Relaxed point defects in Na4SnSe4 (P-421c)

Each is one defect in a periodic cell, named by the atoms that it adds and removes. Nearby atoms may have rearranged, and its site needn't be the most stable one. Unless it was free, the lattice is the bulk crystal's, which may come from another functional.

One Se vacancy (Na24Se23Sn6, charge +2), relaxed in r2SCAN+rVV10:
53
Lattice="0 8.0867 -7.2639 8.0867 0 -7.2639 -8.0867 -8.0867 -7.2639" pbc="T T T"
Na -2.491 -0.7 -18.4
Na 0.777 -2.437 -17.9
Se -2.025 -3.21 -16.844
Se 2.09 3.28 -16.811
Se 1.964 -0.742 -15.901
Se -1.99 0.729 -15.88
Na -3.253 -1.652 -14.697
Na 3.253 1.629 -14.678
Sn -0.008 -0.034 -14.476
Na -1.708 -4.641 -14.393
Na 1.742 -3.136 -14.391
Na -1.589 3.35 -14.25
Na 1.501 4.788 -14.325
Se -0.746 -2.093 -13.154
Se 0.742 1.946 -13.088
Se 7.212 5.932 -13.141
Se -3.119 -5.946 -12.267
Se 3.243 -1.936 -12.262
Se 4.838 2.101 -12.311
Se -3.355 2.192 -12.337
Se 3.223 6.033 -12.289
Se -4.82 -2.048 -12.237
Na -2.346 -0.792 -11.117
Na 2.467 0.808 -11.059
Sn 4.044 -3.903 -10.917
Na -5.335 0.736 -10.889
Sn 4.056 4.063 -10.915
Sn -4.009 -4.016 -10.835
Na 7.363 2.511 -10.766
Na 0.797 5.512 -10.807
Na 0.75 -2.403 -10.683
Na -0.756 2.456 -10.658
Na -0.769 -5.535 -10.422
Se -6.015 -4.863 -9.482
Se 2.143 3.266 -9.451
Se -2 4.909 -9.476
Se -2.086 -3.206 -9.408
Se 1.944 -0.793 -8.674
Se -1.984 0.8 -8.69
Se 1.936 7.264 -8.665
Se 6.098 0.889 -8.642
Sn -0.359 7.342 -7.816
Na -4.595 -6.494 -7.636
Na 4.516 -1.725 -7.521
Na -3.297 -1.495 -7.432
Na 3.27 1.512 -7.413
Sn -0.021 -0.011 -7.279
Na -1.57 3.234 -7.083
Na 1.701 4.62 -6.934
Se -0.822 -1.955 -5.858
Se 0.809 1.936 -5.87
Na -2.461 -0.622 -3.914
Na 2.469 0.735 -3.893

One Se vacancy (Na24Se23Sn6, charge -2), relaxed in r2SCAN+rVV10:
53
Lattice="0 8.0867 -7.2639 8.0867 0 -7.2639 -8.0867 -8.0867 -7.2639" pbc="T T T"
Sn 0.173 0.203 -21.486
Na -2.476 -0.793 -18.509
Na 0.758 -2.72 -17.916
Se 1.996 3.147 -17.011
Se -2.324 -3.24 -16.741
Se 1.997 -0.7 -16.015
Se -1.934 0.791 -16.012
Na 3.332 1.669 -14.846
Na -1.38 -4.927 -14.588
Na -3.37 -1.556 -14.628
Sn 0.024 0.064 -14.595
Na 1.585 -3.037 -14.39
Se 0.799 2.056 -13.207
Se -0.759 -1.86 -13.144
Se 7.361 5.955 -13.14
Se -3.366 2.042 -12.48
Se -3.008 -6.042 -12.352
Se 3.286 -2.042 -12.362
Se 3.123 5.97 -12.402
Se 4.745 2.081 -12.321
Se -4.74 -2.23 -12.08
Na -5.684 0.496 -11.386
Na 2.419 0.787 -11.112
Na -2.446 -0.847 -11.031
Na 5.573 -0.748 -11.044
Sn 3.878 4.061 -10.928
Na -0.759 2.493 -10.763
Na -0.75 -5.55 -10.701
Na 0.804 -2.384 -10.725
Na 7.142 2.392 -10.63
Na 0.735 5.79 -10.554
Sn -3.921 -4.244 -10.487
Se 1.925 3.224 -9.509
Se -2.194 4.741 -9.537
Se -1.637 -3.119 -9.448
Se -6.921 -5.017 -8.921
Se 2.026 -0.78 -8.663
Se -1.891 0.848 -8.658
Se 6.17 0.578 -8.614
Se 2.103 7.294 -8.558
Na -4.758 -6.383 -7.784
Na -3.164 -1.556 -7.534
Na 3.493 1.587 -7.483
Na 4.92 -1.632 -7.373
Na 1.444 -3.3 -7.236
Sn 0.067 0.014 -7.238
Na -1.583 -4.762 -7.133
Na -1.492 3.332 -6.979
Na 1.695 4.843 -6.978
Se -0.785 -1.893 -5.783
Se 0.852 1.962 -5.825
Sn -4.085 -4.084 -3.763
Na 2.421 0.956 -3.639

One Se vacancy (Na24Se23Sn6, charge +1, atomic moments summing to 0.6 μB), relaxed in r2SCAN+rVV10:
53
Lattice="0 8.0867 -7.2639 8.0867 0 -7.2639 -8.0867 -8.0867 -7.2639" pbc="T T T"
Na -2.466 -0.741 -18.415
Na 0.771 -2.46 -17.916
Se 1.959 3.229 -16.859
Se -2.047 -3.231 -16.819
Se 1.975 -0.749 -15.907
Se -1.971 0.735 -15.904
Na -3.296 -1.634 -14.73
Na 3.239 1.652 -14.726
Sn -0.006 -0.032 -14.491
Na -1.696 -4.698 -14.395
Na 1.729 -3.135 -14.382
Na 1.494 4.783 -14.36
Na -1.6 3.331 -14.254
Se -0.767 -2.079 -13.161
Se 0.741 1.94 -13.082
Se 7.278 5.971 -13.072
Se 3.235 -1.972 -12.261
Se -3.374 2.118 -12.348
Se 4.824 2.093 -12.339
Se 3.231 6 -12.328
Se -3.136 -5.936 -12.246
Se -4.801 -2.044 -12.226
Na -2.371 -0.738 -11.11
Na 5.596 -0.595 -11.131
Na 2.475 0.787 -11.063
Na -5.451 0.706 -10.976
Sn 4.015 -3.968 -10.888
Sn 4.058 4.049 -10.92
Sn -4.014 -4.002 -10.816
Na 0.869 5.584 -10.783
Na 0.737 -2.4 -10.69
Na -0.751 2.51 -10.657
Na 7.34 2.475 -10.721
Na -0.808 -5.527 -10.449
Se -6.009 -4.853 -9.458
Se 2.121 3.265 -9.472
Se -1.942 5.004 -9.482
Se -2.087 -3.179 -9.392
Se 1.938 -0.79 -8.67
Se -1.966 0.853 -8.666
Se 6.113 0.871 -8.578
Se 2.068 7.313 -8.6
Sn -0.406 7.029 -8.07
Na -4.618 -6.529 -7.62
Na 4.572 -1.629 -7.487
Na -3.282 -1.465 -7.406
Na 3.306 1.536 -7.446
Sn -0.01 0.014 -7.258
Na -1.537 3.332 -7.02
Na 1.705 4.681 -6.934
Se -0.813 -1.927 -5.834
Se 0.842 1.938 -5.84
Na 2.498 0.707 -3.838

One Sn vacancy (Na24Se24Sn5, charge -4), relaxed in r2SCAN+rVV10:
53
Lattice="0 8.0867 -7.2639 8.0867 0 -7.2639 -8.0867 -8.0867 -7.2639" pbc="T T T"
Na 2.273 0.845 -18.452
Na -2.493 -0.93 -18.277
Na 0.68 -2.479 -17.896
Se -2.124 -3.355 -16.56
Se 2.28 3.236 -16.627
Se -1.805 0.816 -15.987
Se 2.046 -0.758 -15.922
Na -3.255 -1.5 -14.729
Na 3.375 1.561 -14.687
Na 5.324 6.611 -14.653
Na -1.472 -5.5 -14.47
Sn 0.105 0.118 -14.515
Na -1.58 3.24 -14.355
Na 1.479 -3.198 -14.323
Na 1.67 4.796 -14.347
Se -0.793 -1.754 -13.116
Se 0.919 2.041 -13.087
Se 0.818 -5.457 -12.871
Se 7.28 5.772 -12.899
Se 4.816 2.221 -12.411
Se 3.297 6 -12.423
Se -3.373 -5.957 -12.331
Se 3.31 -2.072 -12.271
Se -3.24 2.023 -12.339
Se -4.804 -1.954 -12.223
Na -2.454 -0.692 -11.055
Na 0.776 -2.898 -10.998
Sn -4.103 -3.996 -10.911
Sn -3.963 4.008 -10.912
Sn 4.049 4.106 -10.862
Na -0.911 -5.637 -10.792
Na 2.877 0.805 -10.794
Na -0.642 2.383 -10.669
Na 7.151 2.423 -10.681
Na 0.901 5.821 -10.651
Se -1.939 4.751 -9.571
Se -6.064 -4.769 -9.502
Se -2.09 -3.254 -9.518
Se 1.983 3.349 -9.521
Se 5.397 0.792 -8.957
Se 1.628 -0.925 -8.868
Se 2.529 7.316 -8.859
Se -2.1 0.791 -8.6
Na -3.345 -1.654 -7.481
Na 3.115 1.552 -7.52
Na -5.402 -6.587 -7.332
Sn -0.136 -0.157 -7.288
Na 1.462 5.458 -7.15
Na -1.444 3.385 -6.966
Se -0.832 -2.159 -5.881
Se 0.709 1.686 -5.804
Na -2.393 -0.831 -3.863
Na 2.54 0.759 -3.822

One Sn vacancy (Na24Se24Sn5, charge -3, atomic moments summing to 0.6 μB), relaxed in r2SCAN+rVV10:
53
Lattice="0 8.0867 -7.2639 8.0867 0 -7.2639 -8.0867 -8.0867 -7.2639" pbc="T T T"
Na 2.32 0.9 -18.415
Na -2.456 -0.812 -18.349
Na 0.709 -2.451 -17.968
Se -2.067 -3.29 -16.673
Se 2.324 3.274 -16.595
Se -1.861 0.831 -15.975
Se 2.003 -0.757 -15.943
Na -3.273 -1.503 -14.746
Na 3.359 1.54 -14.67
Sn 0.068 0.106 -14.521
Na -1.461 -5.405 -14.432
Na -1.562 3.27 -14.354
Na 1.497 -3.202 -14.303
Na 1.662 4.805 -14.293
Se -0.809 -1.781 -13.125
Se 0.911 2.027 -13.098
Se 7.269 5.878 -13.034
Se 0.846 -5.48 -12.862
Se 4.849 2.239 -12.391
Se -3.38 -6.002 -12.31
Se 3.325 -2.05 -12.271
Se -4.828 -2.001 -12.251
Se -3.218 2.038 -12.338
Se 3.293 6.047 -12.33
Na -2.47 -0.707 -11.066
Na 0.797 -2.859 -10.967
Sn -4.108 -4.022 -10.905
Na 2.833 0.767 -10.853
Sn -3.95 4.023 -10.92
Sn 4.047 4.097 -10.851
Na -0.904 -5.629 -10.789
Na -0.657 2.37 -10.686
Na 7.224 2.398 -10.647
Na 0.815 5.753 -10.618
Se -1.92 4.777 -9.584
Se -6.087 -4.78 -9.505
Se -2.106 -3.251 -9.524
Se 2.016 3.3 -9.514
Se 5.47 0.818 -8.929
Se 1.693 -0.92 -8.818
Se 2.334 7.259 -8.744
Se -2.087 0.793 -8.607
Na -3.353 -1.647 -7.497
Na 5.118 -1.531 -7.468
Na 3.137 1.51 -7.505
Na -5.302 -6.557 -7.31
Sn -0.115 -0.126 -7.288
Na 1.553 5.118 -7.133
Na -1.477 3.359 -7.045
Se -0.819 -2.12 -5.879
Se 0.724 1.753 -5.82
Na -2.38 -0.81 -3.863
Na 2.488 0.749 -3.753

One interstitial Se atom (Na24Se25Sn6, charge -2), loosely relaxed in r2SCAN+rVV10:
55
Lattice="0 8.0867 -7.2639 8.0867 0 -7.2639 -8.0867 -8.0867 -7.2639" pbc="T T T"
Na -2.444 -0.723 -18.453
Na 0.742 -2.492 -18.006
Se 2.185 3.297 -16.936
Se -2.044 -3.159 -16.706
Se 1.877 -0.772 -15.927
Se -2.015 0.767 -15.944
Na 3.25 1.664 -14.813
Na -3.311 -1.503 -14.615
Na -4.81 1.531 -14.576
Na 1.301 -3.278 -14.524
Sn -0.058 0.035 -14.505
Sn 7.998 8.004 -14.504
Na -1.688 -4.81 -14.25
Na -1.751 3.173 -14.177
Se 0.79 2.046 -13.185
Se 7.229 5.998 -13.172
Se 0.7 -6.238 -13.096
Se -0.804 -1.951 -13.092
Se 3.248 6.051 -12.379
Se -4.833 -2.223 -12.251
Se 4.873 2.245 -12.349
Se -3.273 -6.103 -12.246
Se -3.1 1.473 -12
Se 3.424 -1.505 -11.37
Na -5.618 0.703 -11.073
Na 2.529 1.023 -11.103
Na -2.505 -0.951 -10.862
Sn 4.106 4.163 -10.911
Sn -4.04 -4.151 -10.798
Na 0.816 -2.454 -10.758
Na 0.788 5.475 -10.706
Na -0.655 -5.668 -10.606
Na -0.717 2.137 -10.593
Na 7.299 2.544 -10.644
Se -1.893 4.615 -9.754
Se -6.114 -4.941 -9.565
Se -2.001 -3.358 -9.507
Se 2.231 3.306 -9.417
Se 1.68 -0.617 -8.732
Se 6.057 0.796 -8.629
Se 1.902 7.246 -8.637
Se -2.164 0.743 -8.458
Na 4.42 -1.707 -8.35
Na 3.216 1.482 -7.374
Na 1.476 -3.263 -7.207
Na -1.611 3.366 -7.167
Sn -0.14 0.033 -7.123
Na -3.433 -1.434 -7.025
Na 1.561 4.743 -7.002
Se -4.298 -3.951 -6.554
Se -0.741 -2.028 -5.796
Se 0.738 2.013 -5.772
Sn -3.949 -4.107 -4.037
Na -2.103 -0.644 -3.799
Na 2.406 0.665 -3.828

One interstitial Se atom (Na24Se25Sn6, charge -1, atomic moments summing to 0.6 μB), loosely relaxed in r2SCAN+rVV10:
55
Lattice="0 8.0867 -7.2639 8.0867 0 -7.2639 -8.0867 -8.0867 -7.2639" pbc="T T T"
Na -2.454 -0.727 -18.397
Na 0.71 -2.511 -17.995
Se 2.09 3.234 -16.871
Se -2.072 -3.197 -16.726
Se 1.898 -0.816 -15.926
Se -2.002 0.776 -15.92
Na 3.285 1.575 -14.793
Na -3.332 -1.514 -14.651
Na 1.313 -3.297 -14.472
Sn -0.038 0.01 -14.501
Sn 8.034 8.043 -14.527
Na 1.53 4.786 -14.399
Na -1.675 -4.809 -14.283
Na -1.704 3.203 -14.184
Se 0.794 2.029 -13.185
Se 7.221 6.042 -13.187
Se 0.714 -6.199 -13.102
Se -0.837 -1.971 -13.11
Se 4.858 2.203 -12.352
Se -3.27 -6.085 -12.259
Se -4.87 -2.196 -12.265
Se 3.232 6.049 -12.328
Se -3.138 1.523 -12.018
Se 3.138 -1.623 -11.757
Na -5.661 0.654 -11.091
Na 2.492 0.979 -11.09
Sn -4.017 3.876 -11.114
Na -2.496 -0.942 -10.954
Sn 4.072 4.124 -10.909
Sn -4.087 -4.139 -10.839
Na 0.667 -2.482 -10.657
Na -0.717 2.312 -10.675
Na 7.309 2.487 -10.697
Na 0.739 5.576 -10.679
Na -0.726 -5.667 -10.641
Se -2.057 4.725 -9.658
Se -6.112 -4.936 -9.537
Se -2.078 -3.346 -9.489
Se 2.137 3.306 -9.465
Se 1.921 -0.742 -8.68
Se 6.081 0.784 -8.667
Se -1.951 0.762 -8.591
Se 1.941 7.274 -8.631
Na 4.721 -1.673 -7.641
Na -3.241 -1.492 -7.42
Na 3.279 1.553 -7.442
Na -4.803 -6.47 -7.324
Sn 0.021 0.023 -7.188
Na -1.547 3.299 -7.146
Na 1.565 4.772 -7.035
Se -4.253 -3.781 -6.353
Se -0.75 -1.952 -5.817
Se 0.81 2.025 -5.837
Na -2.383 -0.728 -3.821
Na 2.424 0.686 -3.83

One interstitial Sn atom (Na24Se24Sn7, charge +4), relaxed in r2SCAN+rVV10:
55
Lattice="0 8.0867 -7.2639 8.0867 0 -7.2639 -8.0867 -8.0867 -7.2639" pbc="T T T"
Na -2.422 -0.812 -18.261
Na 2.152 0.628 -18.261
Na 0.63 -2.397 -17.939
Se 1.974 3.251 -16.883
Se -1.894 -3.339 -16.752
Se 1.899 -0.882 -15.756
Se -1.933 0.836 -15.815
Na -3.301 -1.843 -14.783
Na 3.207 1.792 -14.74
Na -4.809 0.896 -14.606
Na 0.758 -3.333 -14.509
Na -0.899 3.304 -14.515
Na -1.762 -4.991 -14.324
Sn -0.042 -0.017 -14.336
Na 1.787 4.924 -14.349
Se 0.834 -6.153 -13.228
Se 7.291 6.126 -13.117
Se 0.913 1.898 -12.986
Se -1.021 -1.916 -12.911
Se -3.167 2.427 -12.757
Se 3.093 -2.367 -12.74
Se 4.882 2.01 -12.349
Se 3.37 5.963 -12.278
Se -4.942 -2.042 -12.189
Se -3.26 -5.989 -12.128
Na -2.615 -0.581 -11.027
Sn -4.072 -3.994 -10.895
Sn 3.995 -4.029 -10.888
Na 2.602 0.904 -10.942
Sn 4.168 3.996 -10.889
Na 0.833 5.536 -10.87
Na -0.72 -5.757 -10.787
Na 0.687 -2.34 -10.665
Na 7.272 2.328 -10.738
Na -0.451 2.601 -10.587
Se -2.149 4.882 -9.601
Se 2.237 3.304 -9.413
Se -5.729 -4.923 -9.06
Se -2.431 -3.083 -9.028
Se -1.847 0.999 -8.778
Se 1.829 7.159 -8.781
Se 2.055 -0.797 -8.724
Se 6.036 0.759 -8.655
Na 4.83 -1.572 -7.441
Sn 0.079 0.062 -7.357
Na 3.331 1.55 -7.427
Sn -4.105 -4.008 -7.262
Na -3.265 -0.793 -7.207
Na -1.545 3.381 -7.001
Na 1.54 4.772 -7.035
Se -0.8 -1.943 -6.031
Se 0.873 1.951 -5.843
Na 2.49 0.507 -3.931
Na -2.245 -0.697 -3.837
Sn -0.053 -0.05 -0.066

One interstitial Sn atom (Na24Se24Sn7, charge +2), relaxed in r2SCAN+rVV10:
55
Lattice="0 8.0867 -7.2639 8.0867 0 -7.2639 -8.0867 -8.0867 -7.2639" pbc="T T T"
Na -2.522 -0.515 -18.428
Na 0.722 -2.32 -17.914
Se 2.079 3.277 -16.747
Se -2.276 -3 -16.498
Se -1.641 0.993 -16.054
Se 2.162 -0.76 -15.926
Sn -3.127 -1.008 -14.668
Na 3.44 1.703 -14.705
Sn 0.276 0.191 -14.57
Sn -0.093 -8.007 -14.466
Na -1.23 -4.752 -14.39
Na 1.724 -3.209 -14.333
Na -1.542 3.42 -14.25
Na 1.576 4.832 -14.306
Se -0.817 -1.751 -13.237
Se 0.847 -6.079 -13.097
Se 0.929 2.081 -13.062
Se 7.177 6.221 -13.035
Se -3.23 -5.881 -12.354
Se -4.851 -2.154 -12.394
Se -3.241 2.096 -12.318
Se 3.226 -2.023 -12.239
Se 4.895 2.279 -12.165
Se 3.177 6.151 -12.241
Na -5.611 0.826 -11.08
Na -2.52 -0.688 -11.02
Na 2.551 0.801 -11.011
Sn 4.039 -4.023 -10.887
Na -0.68 -5.389 -10.813
Sn -4.095 -4.028 -10.83
Sn 3.946 4.202 -10.844
Na 0.726 -2.431 -10.682
Na -0.749 2.432 -10.655
Na 0.673 5.631 -10.68
Se -6.127 -4.777 -9.504
Se -2.145 -3.185 -9.477
Se -2.054 4.839 -9.501
Se 2.123 3.281 -9.335
Se 1.882 -0.832 -8.687
Se 1.81 7.355 -8.67
Se -2.002 0.834 -8.616
Se 6.029 0.913 -8.591
Na -4.901 -6.385 -7.458
Na 4.759 -1.666 -7.48
Na -3.271 -1.513 -7.375
Na 3.241 1.195 -7.356
Sn -0.032 0.022 -7.25
Na 3.943 4.013 -7.194
Na -1.606 3.299 -7.056
Na 1.169 4.935 -7.114
Se 0.815 2.016 -5.905
Se -0.812 -1.923 -5.827
Na -2.453 -0.735 -3.764
Na 2.383 0.794 -3.826
Na -0.695 2.414 -3.438

One interstitial Sn atom (Na24Se24Sn7, charge +1, atomic moments summing to 0.6 μB), relaxed in r2SCAN+rVV10:
55
Lattice="0 8.0867 -7.2639 8.0867 0 -7.2639 -8.0867 -8.0867 -7.2639" pbc="T T T"
Na -2.557 -0.586 -18.371
Na 0.605 -2.305 -17.846
Se 2.081 3.291 -16.77
Se -2.149 -3.062 -16.651
Se -1.579 0.922 -16.085
Se 2.172 -0.782 -15.915
Na 3.391 1.712 -14.738
Na -4.068 -3.715 -14.567
Sn -0.076 -8.006 -14.481
Sn 0.292 0.152 -14.543
Na -1.26 -4.748 -14.44
Na 1.73 -3.199 -14.297
Sn -3.137 -0.684 -14.252
Na -1.557 3.302 -14.25
Na 1.567 4.823 -14.33
Se -0.767 -1.786 -13.162
Se 0.81 -6.051 -13.096
Se 0.909 2.087 -13.06
Se 7.176 6.25 -13.036
Se -3.228 1.636 -12.52
Se -3.256 -5.816 -12.395
Se -4.957 -2.122 -12.307
Se 3.205 6.091 -12.279
Se 3.237 -1.953 -12.217
Se 4.855 2.185 -12.238
Na -5.636 0.822 -11.077
Na 2.539 0.809 -11.029
Sn -3.968 4.007 -10.968
Na -2.526 -0.79 -10.906
Sn 4.052 4.158 -10.88
Na -0.689 -5.371 -10.784
Sn -4.147 -4.025 -10.828
Na 0.813 -2.424 -10.665
Na -0.791 2.394 -10.687
Na 7.3 2.537 -10.714
Na 0.733 5.613 -10.671
Se -6.192 -4.775 -9.529
Se -1.945 4.842 -9.496
Se -2.216 -3.242 -9.401
Se 2.198 3.312 -9.348
Se 1.907 -0.786 -8.662
Se -2.006 0.823 -8.611
Se 6.057 0.891 -8.627
Se 1.89 7.349 -8.601
Na -5.004 -6.313 -7.52
Na 4.78 -1.637 -7.527
Na 3.248 1.347 -7.4
Na -3.275 -1.484 -7.32
Sn -0.026 0.031 -7.238
Na -1.65 3.301 -7.066
Na 1.117 4.876 -7.12
Se 0.783 2.03 -5.89
Se -0.787 -1.935 -5.832
Na -2.431 -0.748 -3.773
Na 2.339 0.763 -3.836

Se in place of one Na atom (Na23Se25Sn6, charge +1), relaxed in r2SCAN+rVV10:
54
Lattice="0 8.0867 -7.2639 8.0867 0 -7.2639 -8.0867 -8.0867 -7.2639" pbc="T T T"
Na -2.421 -0.741 -18.372
Na 0.756 -2.569 -18.076
Se -2.057 -3.306 -16.798
Se 2.031 3.086 -16.813
Se 1.959 -0.96 -16.072
Se -1.952 0.807 -15.919
Na -3.283 -1.602 -14.751
Sn 0.044 -0.165 -14.727
Na -4.764 1.551 -14.716
Na -1.568 -4.795 -14.307
Na 1.624 -3.373 -14.331
Se 3.109 2.327 -14.287
Na 1.609 4.897 -14.341
Se 0.941 1.967 -13.348
Se 7.271 6.121 -13.165
Se 0.822 -6.131 -13.127
Se -0.755 -1.944 -13.131
Se -4.828 -2.113 -12.356
Se -3.233 -6.028 -12.315
Se 4.668 2.005 -12.267
Se -3.1 2.064 -12.303
Se 3.242 6.05 -12.255
Se 3.216 -2.171 -12.244
Na -5.583 0.64 -11.152
Na -2.46 -0.728 -11.113
Na 2.388 0.629 -11.038
Sn -4.022 -4.047 -10.927
Sn -4.014 3.968 -10.866
Sn 3.985 4.106 -10.848
Na -0.783 -5.641 -10.729
Na 0.707 5.706 -10.684
Na 0.718 -2.49 -10.644
Na -0.712 2.576 -10.583
Se -5.951 -4.873 -9.498
Se -2.08 -3.189 -9.538
Se 2.016 3.225 -9.528
Se -2.134 4.826 -9.411
Se -1.876 0.821 -8.689
Se 6.126 0.8 -8.7
Se 1.983 7.291 -8.66
Se 2.013 -0.816 -8.622
Na -3.425 -1.337 -7.478
Na 3.283 1.604 -7.457
Na 4.779 -1.53 -7.433
Sn 0.016 -0.009 -7.254
Na -1.68 -4.644 -7.14
Na 1.541 4.788 -7.088
Na -1.597 3.265 -7.018
Se -0.826 -1.983 -5.882
Se 0.773 1.955 -5.827
Na -2.489 -0.859 -3.798
Na 2.518 0.743 -3.827
Na -0.572 2.412 -3.309
Sn 0.01 0.001 -0.016

Se in place of one Na atom (Na23Se25Sn6, charge +3), relaxed in r2SCAN+rVV10:
54
Lattice="0 8.0867 -7.2639 8.0867 0 -7.2639 -8.0867 -8.0867 -7.2639" pbc="T T T"
Na -2.49 -0.703 -18.455
Na 0.75 -2.483 -18.097
Se -2.075 -3.261 -16.897
Se 2.609 3.134 -16.361
Se -1.932 0.786 -15.989
Se 2.144 -0.719 -15.903
Na -3.361 -1.604 -14.837
Se 3.285 1.463 -14.671
Sn -0.03 -0.103 -14.644
Na -1.532 3.291 -14.465
Na -1.681 -4.785 -14.367
Na 1.576 -3.43 -14.166
Se 1.06 1.863 -13.319
Se -0.791 -1.997 -13.218
Se 7.283 6.171 -13.156
Se 0.8 -6.085 -13.115
Se 4.679 2.197 -12.502
Se -3.354 -5.978 -12.338
Se -4.83 -2.025 -12.347
Se -2.97 1.994 -12.308
Se 3.187 6.152 -12.341
Se 3.196 -2.322 -12
Na -5.527 0.695 -11.267
Na -2.471 -0.781 -11.127
Na 2.558 0.73 -10.989
Sn 3.958 4.196 -10.951
Sn -4.042 -3.982 -10.941
Na -0.914 -5.676 -10.847
Sn -3.602 3.936 -10.842
Na 0.577 -2.456 -10.734
Na 0.764 5.72 -10.712
Na -0.548 2.377 -10.463
Na 7.475 2.457 -10.509
Se -2.016 -3.233 -9.57
Se 2.097 3.264 -9.534
Se -5.973 -4.668 -9.44
Se -1.775 4.862 -9.431
Se 1.565 -0.73 -8.731
Se 6.031 0.818 -8.657
Se 1.946 7.384 -8.691
Se -2.317 0.796 -8.566
Na -4.792 -6.476 -7.481
Na 4.815 -1.588 -7.477
Na -3.391 -1.829 -7.407
Na 3.14 1.54 -7.439
Sn 8.059 0.046 -7.288
Sn -0.252 0 -7.126
Na 1.566 4.866 -7.118
Na 1.517 -3.117 -7.013
Na -1.541 3.444 -6.98
Se -0.943 -2.056 -5.833
Se 0.638 1.955 -5.813
Na -2.41 -0.79 -3.754
Na 2.44 0.843 -3.81

Se in place of one Na atom (Na23Se25Sn6, charge -1), relaxed in r2SCAN+rVV10:
54
Lattice="0 8.0867 -7.2639 8.0867 0 -7.2639 -8.0867 -8.0867 -7.2639" pbc="T T T"
Na -2.392 -0.724 -18.377
Na 0.676 -2.49 -18.014
Se 2.173 3.255 -16.779
Se -2.036 -3.255 -16.723
Se 1.802 -0.85 -16.017
Se -2.056 0.766 -15.904
Na -3.331 -1.618 -14.735
Na 4.66 5.969 -14.697
Se 3.653 2.835 -14.592
Sn -0.058 -0.053 -14.524
Sn 8.03 8.018 -14.499
Na 1.601 -3.281 -14.372
Na -1.542 -4.82 -14.315
Na -1.638 3.326 -14.319
Na 1.611 4.677 -14.13
Se -0.809 -2.094 -13.16
Se 7.221 5.995 -13.184
Se 0.744 -6.219 -13.042
Se 0.596 1.845 -13.05
Se 3.228 -2.019 -12.354
Se -3.25 -5.962 -12.282
Se -4.874 -2.059 -12.285
Se -3.301 2.096 -12.346
Se 4.797 2.163 -12.282
Se 3.246 6.14 -12.134
Na -2.405 -0.746 -11.223
Na 2.416 0.753 -11.14
Na -5.566 0.753 -11.008
Sn -4.071 -4.014 -10.874
Na -0.78 2.529 -10.757
Sn 4.035 4.125 -10.821
Na 0.735 -2.389 -10.664
Na 7.37 2.46 -10.715
Na 0.733 5.653 -10.697
Na -0.815 -5.608 -10.619
Se -1.974 4.902 -9.684
Se -6.055 -4.859 -9.516
Se 2.084 3.233 -9.465
Se -2.17 -3.185 -9.432
Se -1.634 0.686 -8.872
Se 6.128 0.778 -8.687
Se 2.188 -0.911 -8.639
Se 1.93 7.267 -8.619
Na -4.859 -6.535 -7.458
Na -3.501 -1.052 -7.539
Na 3.389 1.489 -7.474
Sn 0.17 -0.104 -7.337
Na -1.59 3.12 -7.298
Na 1.561 4.712 -7.02
Se -0.781 -1.974 -5.919
Se 0.826 1.888 -5.888
Na -2.463 -0.729 -3.896
Na 2.496 0.758 -3.792
Sn -4.006 -3.981 -3.718

Se in place of one Na atom (Na23Se25Sn6, charge -3), relaxed in r2SCAN+rVV10:
54
Lattice="0 8.0867 -7.2639 8.0867 0 -7.2639 -8.0867 -8.0867 -7.2639" pbc="T T T"
Sn -0.004 -0.016 -21.752
Na -2.376 -0.745 -18.261
Na 0.691 -2.616 -18.069
Na 2.425 1.08 -18.064
Sn 4.045 4.17 -17.8
Se -1.958 -3.253 -16.715
Se 1.134 3.206 -16.442
Se 1.618 -0.887 -16.156
Se -2.159 0.773 -15.815
Se 3.257 2.496 -15.545
Na -3.331 -1.651 -14.719
Na -4.784 1.591 -14.57
Sn -0.064 0.014 -14.516
Na -1.513 -4.78 -14.288
Na 1.719 -3.186 -14.325
Na -1.584 3.35 -14.261
Na 1.752 4.552 -14.08
Se 0.748 -6.144 -13.058
Se -0.81 -2.036 -13.137
Se 7.247 6.132 -13.086
Se 0.661 1.827 -12.942
Se 3.339 -1.79 -12.488
Se -4.946 -2.196 -12.385
Se -3.292 -6.03 -12.316
Se -3.327 2.096 -12.179
Se 4.98 2.066 -12.244
Se 3.392 6.035 -12.216
Na 2.598 0.685 -11.253
Na -2.506 -0.669 -11.239
Sn -4.12 -4.061 -10.898
Sn 4.198 4.011 -10.879
Na 1.016 -2.421 -10.826
Na -1.009 -5.702 -10.673
Na -0.847 2.524 -10.728
Na 0.893 5.6 -10.701
Se -6.059 -4.922 -9.484
Se -2.267 -3.185 -9.459
Se 2.215 3.212 -9.533
Se -1.571 4.93 -9.464
Se -1.669 0.699 -8.784
Se 6.157 0.794 -8.665
Se 2.225 -0.906 -8.648
Se 1.988 7.301 -8.608
Na 4.873 -1.75 -7.551
Na -3.711 -0.901 -7.631
Na 3.373 1.533 -7.521
Sn 0.199 -0.127 -7.323
Na -1.743 3.14 -7.229
Na 1.364 4.714 -7.205
Se -0.628 -2.014 -5.878
Se 0.87 1.91 -5.916
Na -2.387 -0.878 -3.882
Na 2.5 0.699 -3.83
Na -0.665 2.385 -3.444
